Relaxed crystal structures

Tc5Si3 (I4/mcm), relaxed in PBEsol:
{"group": "I4/mcm", "cell": {"a": 9.367, "c": 4.799}, "sites": [["Tc", "4b", 0, 0.5, 0.25], ["Tc", "16k", 0.0747, 0.2228, 0], ["Si", "4a", 0, 0, 0.25], ["Si", "8h", 0.1702, 0.6702, 0]]}

Mo5Si3 (I4/mcm), relaxed in PBEsol:
{"group": "I4/mcm", "cell": {"a": 9.603, "c": 4.872}, "sites": [["Mo", "4b", 0, 0.5, 0.25], ["Mo", "16k", 0.0766, 0.2243, 0], ["Si", "4a", 0, 0, 0.25], ["Si", "8h", 0.1675, 0.6675, 0]]}

NbMo4Si3 (I4/mcm), relaxed in r2SCAN:
{"group": "I4/mcm", "cell": {"a": 9.695, "c": 4.948}, "sites": [["Nb", "4b", 0, 0.5, 0.25], ["Mo", "16k", 0.0734, 0.2232, 0], ["Si", "4a", 0, 0, 0.25], ["Si", "8h", 0.1716, 0.6716, 0]]}
